Relaxed crystal structures

Fe5B2 (C2/c), relaxed in PBE:
{"group": "C2/c", "cell": {"a": 11.415, "b": 4.484, "c": 5.314, "beta": 97.48}, "sites": [["Fe", "8f", 0.0927, 0.1112, 0.4283], ["Fe", "8f", 0.2208, 0.5955, 0.3128], ["Fe", "4e", 0, 0.5934, 0.25], ["B", "8f", 0.1091, 0.3145, 0.0798]]}

Fe2B (Fddd), relaxed in PBE:
{"group": "Fddd", "origin": 2, "cell": {"a": 4.142, "b": 7.271, "c": 14.31}, "sites": [["Fe", "16g", 0.125, 0.125, 0.0422], ["Fe", "16f", 0.125, 0.4595, 0.125], ["B", "16g", 0.125, 0.125, 0.5]]}

Fe3B (Cmcm), relaxed in PBE:
{"group": "Cmcm", "cell": {"a": 2.887, "b": 8.179, "c": 6.597}, "sites": [["Fe", "8f", 0, 0.1425, 0.0571], ["Fe", "4c", 0, 0.4387, 0.25], ["B", "4c", 0, 0.738, 0.25]]}
